Relaxed surfaces of Y12Ni6Sb (Im-3)

Miller indices refer to the conventional cell with roughly a = 9.8 Å. A slab's termination, or an adsorbate's site, needn't be the most stable one. Unless it was free, the lattice is the bulk crystal's, which may come from another functional.

A (110) slab with C added as an adsorbate (1 C, 24 Ni, 4 Sb and 48 Y atoms, net moment 2.1 μB), relaxed in r2SCAN with the first 39 atoms held:
77
Lattice="8.4355 0 0 -2.8118 15.9061 0 0 0 29.0751" pbc="T T F"
Sb 0.142 0.102 6.796
Y 5.586 9.862 7.298
Y 2.698 1.893 7.366
Ni 4.822 3.558 7.477
Ni -0.675 11.352 7.454
Y 7.716 3.141 7.718
Y -0.073 14.189 7.743
Y 5.627 6.195 7.755
Y 2.119 11.146 7.83
Y 5.756 0.292 8.421
Y 5.021 13.317 8.42
Y 2.219 5.247 8.459
Y 0.051 8.268 8.473
Ni -0.799 5.374 9.175
Ni 1.986 13.337 9.19
Ni 4.763 10.945 9.605
Ni 3.599 0.979 9.818
Ni 2.182 3.039 9.836
Y 3.471 8.41 9.787
Ni 6.318 8.978 9.763
Y 0.681 0.504 9.874
Y -0.686 11.469 9.925
Y 5.012 3.51 9.958
Ni 0.812 6.524 10.441
Ni 3.554 14.45 10.479
Y -0.009 3.717 11.187
Y 6.301 6.712 11.183
Y 2.764 11.633 11.203
Y 0.618 14.638 11.198
Y 6.266 0.748 11.963
Y 2.819 5.679 11.976
Y 0.665 8.706 11.984
Y 5.604 13.639 11.968
Y 2.851 2.015 12.412
Ni 3.5 8.431 12.43
Y 5.628 9.956 12.364
Ni 0.779 0.376 12.49
Sb 5.648 3.996 13.3
Sb -0.025 11.91 13.275
Ni 2.123 7.468 14.131
Ni 4.849 15.54 14.082
Y -0.017 5.947 14.199
Y 2.766 13.893 14.156
Y 0.021 2.282 14.602
Y 4.95 7.196 14.573
Y 2.808 10.22 14.621
Y -0.638 15.144 14.608
Y 5.031 1.269 15.359
Y 2.854 4.252 15.367
Y -0.699 9.197 15.389
Y 5.623 12.169 15.46
Ni 2.134 1.482 16.012
Ni 4.835 9.347 16.141
Y 6.303 4.43 16.635
Ni 1.981 14.946 16.633
Y 0.645 12.423 16.695
Ni 3.433 12.819 16.7
Y 4.905 15.386 16.706
Ni 0.735 4.945 16.812
Y 2.143 7.453 16.759
Ni -0.69 6.989 16.88
Ni 3.674 2.551 17.388
Ni 6.426 10.51 17.461
Y 0.666 2.6 18.09
Y 5.529 7.568 18.129
Y 3.455 10.584 18.139
Y -0.118 15.629 18.191
Y 3.477 4.706 18.784
Y 0.014 9.573 18.764
Y 5.779 1.795 18.851
C 0.431 13.457 18.871
Y -1.856 12.818 18.976
Ni 6.197 4.692 19.112
Y 2.801 14.015 19.16
Y 0.078 5.923 19.262
Ni 1.167 11.873 19.435
Sb 5.424 15.811 19.766

A (110) slab with C added as an adsorbate (1 C, 24 Ni, 4 Sb and 48 Y atoms, net moment 2 μB), relaxed in r2SCAN with the first 39 atoms held:
77
Lattice="8.4355 0 0 -2.8118 15.9061 0 0 0 29.0751" pbc="T T F"
Sb 0.142 0.102 6.796
Y 5.586 9.862 7.298
Y 2.698 1.893 7.366
Ni 4.822 3.558 7.477
Ni -0.675 11.352 7.454
Y 7.716 3.141 7.718
Y -0.073 14.189 7.743
Y 5.627 6.195 7.755
Y 2.119 11.146 7.83
Y 5.756 0.292 8.421
Y 5.021 13.317 8.42
Y 2.219 5.247 8.459
Y 0.051 8.268 8.473
Ni -0.799 5.374 9.175
Ni 1.986 13.337 9.19
Ni 4.763 10.945 9.605
Ni 3.599 0.979 9.818
Ni 2.182 3.039 9.836
Y 3.471 8.41 9.787
Ni 6.318 8.978 9.763
Y 0.681 0.504 9.874
Y -0.686 11.469 9.925
Y 5.012 3.51 9.958
Ni 0.812 6.524 10.441
Ni 3.554 14.45 10.479
Y -0.009 3.717 11.187
Y 6.301 6.712 11.183
Y 2.764 11.633 11.203
Y 0.618 14.638 11.198
Y 6.266 0.748 11.963
Y 2.819 5.679 11.976
Y 0.665 8.706 11.984
Y 5.604 13.639 11.968
Y 2.851 2.015 12.412
Ni 3.5 8.431 12.43
Y 5.628 9.956 12.364
Ni 0.779 0.376 12.49
Sb 5.648 3.996 13.3
Sb -0.025 11.91 13.275
Ni 2.122 7.478 14.129
Y 2.807 13.868 14.066
Ni 4.866 15.559 14.111
Y -0.017 5.955 14.199
Y 0.013 2.3 14.598
Y 4.947 7.221 14.59
Y 2.824 10.24 14.603
Y -0.598 15.124 14.62
Y 2.882 4.27 15.388
Y -0.708 9.197 15.377
Y 5.651 12.209 15.41
Y 5.023 1.256 15.543
Ni 2.137 1.534 15.97
Ni 4.829 9.414 16.146
Ni 1.93 14.643 16.479
Y 0.598 12.308 16.591
Ni 3.393 12.736 16.605
Y 6.325 4.473 16.68
Ni 0.739 4.999 16.804
Y 2.127 7.515 16.763
Y 4.89 15.452 16.758
Ni -0.698 7.05 16.912
Ni 6.446 10.554 17.443
Ni 3.712 2.674 17.462
C 5.223 0.038 17.779
Y 0.771 2.651 18.077
Y 5.511 7.652 18.144
Y 3.425 10.663 18.146
Y 0.002 15.757 18.103
Y 3.466 4.812 18.803
Y 0.014 9.659 18.817
Y -1.927 12.82 18.89
Y 5.869 1.854 18.992
Ni 6.146 4.911 19.149
Ni 0.944 12.233 19.092
Y 2.946 14.125 19.13
Y 0.082 5.986 19.255
Sb 5.62 15.793 19.797

A (110) slab with O added as an adsorbate (24 Ni, 1 O, 4 Sb and 48 Y atoms, net moment 2.5 μB), relaxed in r2SCAN with the first 39 atoms held:
77
Lattice="8.4355 0 0 -2.8118 15.9061 0 0 0 29.0751" pbc="T T F"
Sb 0.142 0.102 6.796
Y 5.586 9.862 7.298
Y 2.698 1.893 7.366
Ni 4.822 3.558 7.477
Ni -0.675 11.352 7.454
Y 7.716 3.141 7.718
Y -0.073 14.189 7.743
Y 5.627 6.195 7.755
Y 2.119 11.146 7.83
Y 5.756 0.292 8.421
Y 5.021 13.317 8.42
Y 2.219 5.247 8.459
Y 0.051 8.268 8.473
Ni -0.799 5.374 9.175
Ni 1.986 13.337 9.19
Ni 4.763 10.945 9.605
Ni 3.599 0.979 9.818
Ni 2.182 3.039 9.836
Y 3.471 8.41 9.787
Ni 6.318 8.978 9.763
Y 0.681 0.504 9.874
Y -0.686 11.469 9.925
Y 5.012 3.51 9.958
Ni 0.812 6.524 10.441
Ni 3.554 14.45 10.479
Y -0.009 3.717 11.187
Y 6.301 6.712 11.183
Y 2.764 11.633 11.203
Y 0.618 14.638 11.198
Y 6.266 0.748 11.963
Y 2.819 5.679 11.976
Y 0.665 8.706 11.984
Y 5.604 13.639 11.968
Y 2.851 2.015 12.412
Ni 3.5 8.431 12.43
Y 5.628 9.956 12.364
Ni 0.779 0.376 12.49
Sb 5.648 3.996 13.3
Sb -0.025 11.91 13.275
Ni 4.841 15.515 14.082
Y 0.005 5.947 14.154
Ni 2.135 7.492 14.159
Y 2.754 13.897 14.17
Y 0.01 2.254 14.607
Y 5 7.195 14.607
Y 2.806 10.233 14.581
Y -0.663 15.168 14.619
Y 5.629 12.195 15.35
Y 4.977 1.263 15.381
Y 2.823 4.269 15.404
Y -0.62 9.169 15.43
Ni 2.055 1.453 16.133
Ni 4.83 9.382 16.107
Ni -0.723 6.746 16.598
Y 0.596 12.396 16.64
Y 6.268 4.429 16.658
Ni 3.431 12.874 16.721
Y 4.906 15.41 16.697
Y 2.214 7.477 16.799
Ni 1.998 14.952 16.824
Ni 0.888 5.043 17.079
Ni 6.422 10.546 17.339
Ni 3.623 2.576 17.399
Y 3.438 10.641 18.056
Y 0.56 2.618 18.173
Y 5.718 7.698 18.193
Y -0.205 15.569 18.201
Y 5.676 1.658 18.824
Y 3.523 4.769 18.773
Y -2.191 12.774 18.825
Y -0.065 9.755 18.965
Ni 6.384 4.35 19.126
Ni 0.538 12.67 19.127
Y 2.907 13.951 19.215
Y -0.03 6.135 19.405
O -1.066 7.979 19.633
Sb 5.428 15.816 19.787

A (110) slab (24 Ni, 4 Sb and 48 Y atoms, net moment 2.2 μB), relaxed in r2SCAN with the first 39 atoms held:
76
Lattice="8.4355 0 0 -2.8118 15.9061 0 0 0 29.0751" pbc="T T F"
Sb 0.142 0.102 6.796
Y 5.586 9.862 7.298
Y 2.698 1.893 7.366
Ni 4.822 3.558 7.477
Ni -0.675 11.352 7.454
Y 7.716 3.141 7.718
Y -0.073 14.189 7.743
Y 5.627 6.195 7.755
Y 2.119 11.146 7.83
Y 5.756 0.292 8.421
Y 5.021 13.317 8.42
Y 2.219 5.247 8.459
Y 0.051 8.268 8.473
Ni -0.799 5.374 9.175
Ni 1.986 13.337 9.19
Ni 4.763 10.945 9.605
Ni 3.599 0.979 9.818
Ni 2.182 3.039 9.836
Y 3.471 8.41 9.787
Ni 6.318 8.978 9.763
Y 0.681 0.504 9.874
Y -0.686 11.469 9.925
Y 5.012 3.51 9.958
Ni 0.812 6.524 10.441
Ni 3.554 14.45 10.479
Y -0.009 3.717 11.187
Y 6.301 6.712 11.183
Y 2.764 11.633 11.203
Y 0.618 14.638 11.198
Y 6.266 0.748 11.963
Y 2.819 5.679 11.976
Y 0.665 8.706 11.984
Y 5.604 13.639 11.968
Y 2.851 2.015 12.412
Ni 3.5 8.431 12.43
Y 5.628 9.956 12.364
Ni 0.779 0.376 12.49
Sb 5.648 3.996 13.3
Sb -0.025 11.91 13.275
Ni 2.119 7.476 14.144
Ni 4.841 15.534 14.087
Y -0.007 5.945 14.213
Y 2.777 13.892 14.166
Y 0.02 2.27 14.61
Y 4.956 7.202 14.59
Y 2.804 10.227 14.602
Y -0.648 15.16 14.609
Y 5.01 1.263 15.368
Y 2.861 4.266 15.376
Y -0.672 9.195 15.382
Y 5.63 12.189 15.395
Ni 2.082 1.449 16.097
Ni 4.81 9.371 16.142
Y 6.305 4.434 16.648
Y 0.612 12.393 16.619
Ni 3.424 12.873 16.726
Y 4.946 15.404 16.703
Ni -0.695 6.959 16.836
Y 2.152 7.492 16.785
Ni 2.052 14.963 16.819
Ni 0.811 4.958 16.909
Ni 3.659 2.55 17.38
Ni 6.425 10.515 17.392
Y 0.621 2.597 18.141
Y 5.557 7.617 18.12
Y 3.409 10.663 18.111
Y -0.148 15.597 18.167
Y 5.72 1.705 18.812
Y 3.497 4.736 18.756
Y 0.004 9.695 18.804
Y -2.106 12.741 18.865
Ni 6.261 4.604 19.121
Ni 0.783 12.357 19.099
Y 2.945 13.985 19.222
Y 0.054 6.017 19.272
Sb 5.489 15.811 19.781

A (110) slab with CH3 added as an adsorbate (1 C, 3 H, 24 Ni, 4 Sb and 48 Y atoms, net moment 2.2 μB), relaxed in r2SCAN with the first 39 atoms held:
80
Lattice="8.4355 0 0 -2.8118 15.9061 0 0 0 29.0751" pbc="T T F"
Sb 0.142 0.102 6.796
Y 5.586 9.862 7.298
Y 2.698 1.893 7.366
Ni 4.822 3.558 7.477
Ni -0.675 11.352 7.454
Y 7.716 3.141 7.718
Y -0.073 14.189 7.743
Y 5.627 6.195 7.755
Y 2.119 11.146 7.83
Y 5.756 0.292 8.421
Y 5.021 13.317 8.42
Y 2.219 5.247 8.459
Y 0.051 8.268 8.473
Ni -0.799 5.374 9.175
Ni 1.986 13.337 9.19
Ni 4.763 10.945 9.605
Ni 3.599 0.979 9.818
Ni 2.182 3.039 9.836
Y 3.471 8.41 9.787
Ni 6.318 8.978 9.763
Y 0.681 0.504 9.874
Y -0.686 11.469 9.925
Y 5.012 3.51 9.958
Ni 0.812 6.524 10.441
Ni 3.554 14.45 10.479
Y -0.009 3.717 11.187
Y 6.301 6.712 11.183
Y 2.764 11.633 11.203
Y 0.618 14.638 11.198
Y 6.266 0.748 11.963
Y 2.819 5.679 11.976
Y 0.665 8.706 11.984
Y 5.604 13.639 11.968
Y 2.851 2.015 12.412
Ni 3.5 8.431 12.43
Y 5.628 9.956 12.364
Ni 0.779 0.376 12.49
Sb 5.648 3.996 13.3
Sb -0.025 11.91 13.275
Ni 2.121 7.469 14.142
Ni 4.857 15.526 14.085
Y -0.015 5.95 14.213
Y 2.782 13.883 14.152
Y 0.016 2.274 14.603
Y 4.954 7.207 14.593
Y 2.807 10.223 14.599
Y -0.624 15.156 14.623
Y 5.02 1.263 15.399
Y 2.858 4.28 15.35
Y -0.685 9.198 15.395
Y 5.635 12.188 15.381
Ni 2.077 1.47 16.077
Ni 4.815 9.394 16.14
Y 0.62 12.407 16.62
Y 6.291 4.437 16.659
Ni 2.011 14.885 16.678
Y 4.956 15.396 16.705
Ni -0.7 6.94 16.824
Y 2.139 7.498 16.781
Ni 3.481 12.86 16.764
Ni 0.843 4.958 16.94
Ni 3.626 2.58 17.374
Ni 6.417 10.544 17.412
Y 0.591 2.586 18.128
Y 5.553 7.631 18.108
Y 3.393 10.651 18.128
Y -0.064 15.667 18.192
Y 3.475 4.77 18.731
Y -0.017 9.69 18.82
Y -2.067 12.797 18.831
Y 5.647 1.693 18.883
Ni 6.237 4.581 19.134
Ni 0.882 12.262 19.096
Y 2.848 14.121 19.2
Y 0.017 6.019 19.266
Sb 5.499 15.808 19.774
C 4.306 0.091 20.49
H 3.213 0.127 20.658
H 4.634 1.003 21.027
H 1.802 15.211 21.206

A (110) slab with CH3 added as an adsorbate (1 C, 3 H, 24 Ni, 4 Sb and 48 Y atoms, net moment 2.6 μB), relaxed in r2SCAN with the first 39 atoms held:
80
Lattice="8.4355 0 0 -2.8118 15.9061 0 0 0 29.0751" pbc="T T F"
Sb 0.142 0.102 6.796
Y 5.586 9.862 7.298
Y 2.698 1.893 7.366
Ni 4.822 3.558 7.477
Ni -0.675 11.352 7.454
Y 7.716 3.141 7.718
Y -0.073 14.189 7.743
Y 5.627 6.195 7.755
Y 2.119 11.146 7.83
Y 5.756 0.292 8.421
Y 5.021 13.317 8.42
Y 2.219 5.247 8.459
Y 0.051 8.268 8.473
Ni -0.799 5.374 9.175
Ni 1.986 13.337 9.19
Ni 4.763 10.945 9.605
Ni 3.599 0.979 9.818
Ni 2.182 3.039 9.836
Y 3.471 8.41 9.787
Ni 6.318 8.978 9.763
Y 0.681 0.504 9.874
Y -0.686 11.469 9.925
Y 5.012 3.51 9.958
Ni 0.812 6.524 10.441
Ni 3.554 14.45 10.479
Y -0.009 3.717 11.187
Y 6.301 6.712 11.183
Y 2.764 11.633 11.203
Y 0.618 14.638 11.198
Y 6.266 0.748 11.963
Y 2.819 5.679 11.976
Y 0.665 8.706 11.984
Y 5.604 13.639 11.968
Y 2.851 2.015 12.412
Ni 3.5 8.431 12.43
Y 5.628 9.956 12.364
Ni 0.779 0.376 12.49
Sb 5.648 3.996 13.3
Sb -0.025 11.91 13.275
Ni 4.846 15.527 14.085
Y 0.002 5.944 14.187
Ni 2.138 7.472 14.15
Y 2.769 13.897 14.166
Y 0.02 2.266 14.613
Y 4.975 7.198 14.607
Y 2.806 10.231 14.597
Y -0.649 15.168 14.615
Y 4.996 1.266 15.377
Y 2.856 4.271 15.373
Y -0.659 9.191 15.405
Y 5.632 12.199 15.374
Ni 2.062 1.46 16.12
Ni 4.799 9.368 16.143
Y 6.307 4.441 16.646
Y 0.608 12.399 16.624
Ni -0.708 6.89 16.738
Ni 3.436 12.864 16.733
Y 4.936 15.405 16.701
Y 2.17 7.486 16.796
Ni 2.036 14.946 16.802
Ni 0.857 4.95 16.963
Ni 3.642 2.574 17.386
Ni 6.406 10.534 17.374
Y 5.646 7.672 18.14
Y 3.394 10.646 18.105
Y 0.585 2.602 18.181
Y -0.154 15.597 18.164
Y 3.534 4.763 18.745
Y 5.699 1.68 18.819
Y -0.051 9.704 18.841
Y -2.121 12.762 18.838
Ni 6.388 4.429 19.111
Ni 0.739 12.395 19.111
Y 2.933 13.975 19.214
Y -0.002 6.121 19.258
Sb 5.472 15.796 19.788
C -1.154 8.074 20.495
H 6.729 8.987 20.774
H 6.703 7.272 20.982
H -0.214 8.137 21.085

A (110) slab with H added as an adsorbate (1 H, 24 Ni, 4 Sb and 48 Y atoms, net moment 2.4 μB), relaxed in r2SCAN with the first 39 atoms held:
77
Lattice="8.4355 0 0 -2.8118 15.9061 0 0 0 29.0751" pbc="T T F"
Sb 0.142 0.102 6.796
Y 5.586 9.862 7.298
Y 2.698 1.893 7.366
Ni 4.822 3.558 7.477
Ni -0.675 11.352 7.454
Y 7.716 3.141 7.718
Y -0.073 14.189 7.743
Y 5.627 6.195 7.755
Y 2.119 11.146 7.83
Y 5.756 0.292 8.421
Y 5.021 13.317 8.42
Y 2.219 5.247 8.459
Y 0.051 8.268 8.473
Ni -0.799 5.374 9.175
Ni 1.986 13.337 9.19
Ni 4.763 10.945 9.605
Ni 3.599 0.979 9.818
Ni 2.182 3.039 9.836
Y 3.471 8.41 9.787
Ni 6.318 8.978 9.763
Y 0.681 0.504 9.874
Y -0.686 11.469 9.925
Y 5.012 3.51 9.958
Ni 0.812 6.524 10.441
Ni 3.554 14.45 10.479
Y -0.009 3.717 11.187
Y 6.301 6.712 11.183
Y 2.764 11.633 11.203
Y 0.618 14.638 11.198
Y 6.266 0.748 11.963
Y 2.819 5.679 11.976
Y 0.665 8.706 11.984
Y 5.604 13.639 11.968
Y 2.851 2.015 12.412
Ni 3.5 8.431 12.43
Y 5.628 9.956 12.364
Ni 0.779 0.376 12.49
Sb 5.648 3.996 13.3
Sb -0.025 11.91 13.275
Ni 4.845 15.519 14.085
Y 0.007 5.944 14.181
Ni 2.136 7.476 14.156
Y 2.764 13.899 14.166
Y 0.02 2.254 14.612
Y 4.978 7.193 14.599
Y 2.802 10.234 14.586
Y -0.652 15.166 14.617
Y 4.985 1.265 15.386
Y 2.851 4.275 15.386
Y -0.648 9.187 15.405
Y 5.636 12.194 15.36
Ni 2.05 1.447 16.136
Ni 4.818 9.385 16.101
Y 0.611 12.397 16.628
Y 6.321 4.442 16.65
Ni -0.688 6.862 16.716
Ni 3.443 12.869 16.733
Y 4.921 15.402 16.701
Y 2.173 7.495 16.803
Ni 2.012 14.941 16.81
Ni 0.912 4.96 17.045
Ni 3.621 2.577 17.399
Ni 6.43 10.54 17.369
Y 5.671 7.698 18.11
Y 3.434 10.638 18.078
Y 0.568 2.59 18.197
Y -0.18 15.563 18.184
Y 3.558 4.777 18.743
Y 5.689 1.685 18.818
Y -2.153 12.76 18.842
Y -0.038 9.744 18.854
Ni 6.439 4.388 19.113
Ni 0.624 12.553 19.111
Y 2.93 13.95 19.21
Y -0.014 6.146 19.263
H -1.17 8.012 19.775
Sb 5.445 15.799 19.797

A (110) slab with N added as an adsorbate (1 N, 24 Ni, 4 Sb and 48 Y atoms, net moment 2.2 μB), relaxed in r2SCAN with the first 39 atoms held:
77
Lattice="8.4355 0 0 -2.8118 15.9061 0 0 0 29.0751" pbc="T T F"
Sb 0.142 0.102 6.796
Y 5.586 9.862 7.298
Y 2.698 1.893 7.366
Ni 4.822 3.558 7.477
Ni -0.675 11.352 7.454
Y 7.716 3.141 7.718
Y -0.073 14.189 7.743
Y 5.627 6.195 7.755
Y 2.119 11.146 7.83
Y 5.756 0.292 8.421
Y 5.021 13.317 8.42
Y 2.219 5.247 8.459
Y 0.051 8.268 8.473
Ni -0.799 5.374 9.175
Ni 1.986 13.337 9.19
Ni 4.763 10.945 9.605
Ni 3.599 0.979 9.818
Ni 2.182 3.039 9.836
Y 3.471 8.41 9.787
Ni 6.318 8.978 9.763
Y 0.681 0.504 9.874
Y -0.686 11.469 9.925
Y 5.012 3.51 9.958
Ni 0.812 6.524 10.441
Ni 3.554 14.45 10.479
Y -0.009 3.717 11.187
Y 6.301 6.712 11.183
Y 2.764 11.633 11.203
Y 0.618 14.638 11.198
Y 6.266 0.748 11.963
Y 2.819 5.679 11.976
Y 0.665 8.706 11.984
Y 5.604 13.639 11.968
Y 2.851 2.015 12.412
Ni 3.5 8.431 12.43
Y 5.628 9.956 12.364
Ni 0.779 0.376 12.49
Sb 5.648 3.996 13.3
Sb -0.025 11.91 13.275
Ni 4.841 15.497 14.077
Y 0.014 5.943 14.163
Ni 2.128 7.499 14.176
Y 2.739 13.895 14.168
Y 0.001 2.247 14.595
Y 5.007 7.192 14.606
Y 2.808 10.222 14.567
Y -0.67 15.162 14.622
Y 5.616 12.193 15.333
Y 4.96 1.261 15.381
Y 2.814 4.267 15.412
Y -0.605 9.17 15.435
Ni 2.03 1.448 16.13
Ni 4.884 9.412 16.068
Y 6.271 4.418 16.645
Ni -0.719 6.719 16.581
Y 0.576 12.392 16.655
Ni 3.429 12.901 16.739
Y 4.884 15.418 16.689
Y 2.232 7.46 16.808
Ni 1.955 14.933 16.807
Ni 0.892 5.07 17.136
Ni 6.445 10.586 17.331
Ni 3.604 2.569 17.395
Y 3.469 10.642 18.012
Y 0.531 2.624 18.167
Y 5.733 7.7 18.226
Y -0.232 15.577 18.206
Y 5.655 1.665 18.822
Y 3.542 4.748 18.766
Y -2.241 12.805 18.808
Ni 6.399 4.312 19.11
Y -0.029 9.816 19.082
Ni 0.443 12.805 19.136
Y 2.873 13.949 19.215
Y 0.01 6.146 19.528
N -0.99 7.981 19.518
Sb 5.388 15.827 19.788

A (110) slab with N added as an adsorbate (1 N, 24 Ni, 4 Sb and 48 Y atoms, net moment 3.6 μB), relaxed in r2SCAN with the first 39 atoms held:
77
Lattice="8.4355 0 0 -2.8118 15.9061 0 0 0 29.0751" pbc="T T F"
Sb 0.142 0.102 6.796
Y 5.586 9.862 7.298
Y 2.698 1.893 7.366
Ni 4.822 3.558 7.477
Ni -0.675 11.352 7.454
Y 7.716 3.141 7.718
Y -0.073 14.189 7.743
Y 5.627 6.195 7.755
Y 2.119 11.146 7.83
Y 5.756 0.292 8.421
Y 5.021 13.317 8.42
Y 2.219 5.247 8.459
Y 0.051 8.268 8.473
Ni -0.799 5.374 9.175
Ni 1.986 13.337 9.19
Ni 4.763 10.945 9.605
Ni 3.599 0.979 9.818
Ni 2.182 3.039 9.836
Y 3.471 8.41 9.787
Ni 6.318 8.978 9.763
Y 0.681 0.504 9.874
Y -0.686 11.469 9.925
Y 5.012 3.51 9.958
Ni 0.812 6.524 10.441
Ni 3.554 14.45 10.479
Y -0.009 3.717 11.187
Y 6.301 6.712 11.183
Y 2.764 11.633 11.203
Y 0.618 14.638 11.198
Y 6.266 0.748 11.963
Y 2.819 5.679 11.976
Y 0.665 8.706 11.984
Y 5.604 13.639 11.968
Y 2.851 2.015 12.412
Ni 3.5 8.431 12.43
Y 5.628 9.956 12.364
Ni 0.779 0.376 12.49
Sb 5.648 3.996 13.3
Sb -0.025 11.91 13.275
Ni 2.12 7.433 14.135
Ni 4.864 15.531 14.084
Y -0.043 5.955 14.211
Y 2.78 13.895 14.152
Y 0.039 2.291 14.592
Y 4.919 7.21 14.591
Y 2.783 10.208 14.577
Y -0.621 15.149 14.616
Y 5.025 1.266 15.432
Y 2.886 4.275 15.35
Y -0.724 9.202 15.387
Y 5.624 12.18 15.388
Ni 2.167 1.492 16.022
Ni 4.795 9.393 16.115
Y 0.615 12.387 16.613
Ni 1.963 14.838 16.641
Y 6.333 4.435 16.747
Ni 0.787 4.965 16.749
Y 4.952 15.406 16.7
Y 2.055 7.496 16.763
Ni 3.503 12.909 16.8
Ni -0.709 7.042 16.961
Ni 3.709 2.596 17.408
Ni 6.408 10.513 17.425
Y 0.636 2.594 18.114
Y 5.439 7.641 18.139
Y 3.384 10.67 18.104
Y -0.091 15.656 18.121
N 7.241 3.729 18.843
Y 3.358 4.807 18.764
Y -0.011 9.667 18.783
Y -2.077 12.775 18.826
Y 5.863 1.99 19.021
Ni 0.852 12.306 19.094
Y 2.935 14.047 19.173
Y -0.113 5.702 19.278
Ni 5.842 5.005 19.354
Sb 5.512 15.808 19.779

A (110) slab with N added as an adsorbate (1 N, 24 Ni, 4 Sb and 48 Y atoms, net moment 2.4 μB), relaxed in r2SCAN with the first 39 atoms held:
77
Lattice="8.4355 0 0 -2.8118 15.9061 0 0 0 29.0751" pbc="T T F"
Sb 0.142 0.102 6.796
Y 5.586 9.862 7.298
Y 2.698 1.893 7.366
Ni 4.822 3.558 7.477
Ni -0.675 11.352 7.454
Y 7.716 3.141 7.718
Y -0.073 14.189 7.743
Y 5.627 6.195 7.755
Y 2.119 11.146 7.83
Y 5.756 0.292 8.421
Y 5.021 13.317 8.42
Y 2.219 5.247 8.459
Y 0.051 8.268 8.473
Ni -0.799 5.374 9.175
Ni 1.986 13.337 9.19
Ni 4.763 10.945 9.605
Ni 3.599 0.979 9.818
Ni 2.182 3.039 9.836
Y 3.471 8.41 9.787
Ni 6.318 8.978 9.763
Y 0.681 0.504 9.874
Y -0.686 11.469 9.925
Y 5.012 3.51 9.958
Ni 0.812 6.524 10.441
Ni 3.554 14.45 10.479
Y -0.009 3.717 11.187
Y 6.301 6.712 11.183
Y 2.764 11.633 11.203
Y 0.618 14.638 11.198
Y 6.266 0.748 11.963
Y 2.819 5.679 11.976
Y 0.665 8.706 11.984
Y 5.604 13.639 11.968
Y 2.851 2.015 12.412
Ni 3.5 8.431 12.43
Y 5.628 9.956 12.364
Ni 0.779 0.376 12.49
Sb 5.648 3.996 13.3
Sb -0.025 11.91 13.275
Ni 2.129 7.479 14.143
Ni 4.912 15.444 14.053
Y -0.009 5.971 14.209
Y 2.756 13.917 14.154
Y 4.958 7.206 14.601
Y 2.804 10.243 14.586
Y -0.628 15.148 14.617
Y -0.064 2.258 14.684
Y 2.834 4.285 15.345
Y 5.075 1.312 15.427
Y -0.685 9.214 15.392
Y 5.623 12.238 15.362
Ni 2.148 1.48 15.994
Ni 4.81 9.404 16.12
Y 6.339 4.408 16.638
Y 0.611 12.393 16.606
N 7.024 2.036 16.706
Ni 3.441 12.895 16.725
Ni 1.96 14.904 16.729
Y 4.886 15.513 16.685
Ni -0.719 6.947 16.808
Y 2.13 7.553 16.784
Ni 0.905 5.042 16.995
Ni 3.532 2.566 17.412
Ni 6.415 10.564 17.377
Y 0.526 2.592 18.003
Y 5.556 7.651 18.112
Y 3.423 10.683 18.094
Y -0.163 15.616 18.144
Y 5.79 1.817 18.661
Y 3.454 4.805 18.697
Y -0.021 9.786 18.826
Y -2.153 12.806 18.819
Ni 6.144 4.836 19.115
Ni 0.648 12.563 19.083
Y 2.931 14.008 19.173
Y 0.023 6.069 19.267
Sb 5.451 15.867 19.759

A (110) slab with H2O added as an adsorbate (2 H, 24 Ni, 1 O, 4 Sb and 48 Y atoms, net moment 2.7 μB), relaxed in r2SCAN with the first 39 atoms held:
79
Lattice="8.4355 0 0 -2.8118 15.9061 0 0 0 29.0751" pbc="T T F"
Sb 0.142 0.102 6.796
Y 5.586 9.862 7.298
Y 2.698 1.893 7.366
Ni 4.822 3.558 7.477
Ni -0.675 11.352 7.454
Y 7.716 3.141 7.718
Y -0.073 14.189 7.743
Y 5.627 6.195 7.755
Y 2.119 11.146 7.83
Y 5.756 0.292 8.421
Y 5.021 13.317 8.42
Y 2.219 5.247 8.459
Y 0.051 8.268 8.473
Ni -0.799 5.374 9.175
Ni 1.986 13.337 9.19
Ni 4.763 10.945 9.605
Ni 3.599 0.979 9.818
Ni 2.182 3.039 9.836
Y 3.471 8.41 9.787
Ni 6.318 8.978 9.763
Y 0.681 0.504 9.874
Y -0.686 11.469 9.925
Y 5.012 3.51 9.958
Ni 0.812 6.524 10.441
Ni 3.554 14.45 10.479
Y -0.009 3.717 11.187
Y 6.301 6.712 11.183
Y 2.764 11.633 11.203
Y 0.618 14.638 11.198
Y 6.266 0.748 11.963
Y 2.819 5.679 11.976
Y 0.665 8.706 11.984
Y 5.604 13.639 11.968
Y 2.851 2.015 12.412
Ni 3.5 8.431 12.43
Y 5.628 9.956 12.364
Ni 0.779 0.376 12.49
Sb 5.648 3.996 13.3
Sb -0.025 11.91 13.275
Ni 2.125 7.466 14.135
Ni 4.849 15.536 14.096
Y -0.012 5.947 14.204
Y 2.787 13.886 14.175
Y 0.011 2.276 14.605
Y 4.96 7.204 14.587
Y 2.811 10.222 14.597
Y -0.639 15.155 14.609
Y 5.014 1.269 15.377
Y 2.862 4.271 15.359
Y -0.676 9.201 15.382
Y 5.636 12.182 15.417
Ni 2.072 1.47 16.075
Ni 4.835 9.382 16.124
Y 6.296 4.443 16.645
Y 0.629 12.405 16.626
Ni 2.036 14.93 16.749
Y 4.954 15.397 16.719
Ni -0.692 6.957 16.826
Y 2.155 7.478 16.767
Ni 3.457 12.858 16.788
Ni 0.813 4.961 16.899
Ni 3.641 2.581 17.373
Ni 6.427 10.507 17.436
Y 0.608 2.615 18.136
Y 5.565 7.626 18.116
Y 3.397 10.622 18.108
Y -0.123 15.657 18.131
Y 5.692 1.743 18.842
Y 3.484 4.762 18.751
Y 0.027 9.653 18.792
Y -2.015 12.735 18.933
Ni 6.258 4.605 19.121
Ni 0.961 12.217 19.093
Y 2.89 14.08 19.194
Y 0.049 6.016 19.269
Sb 5.473 15.858 19.794
O -1.717 12.869 21.319
H -0.748 12.802 21.378
H -1.931 13.804 21.501
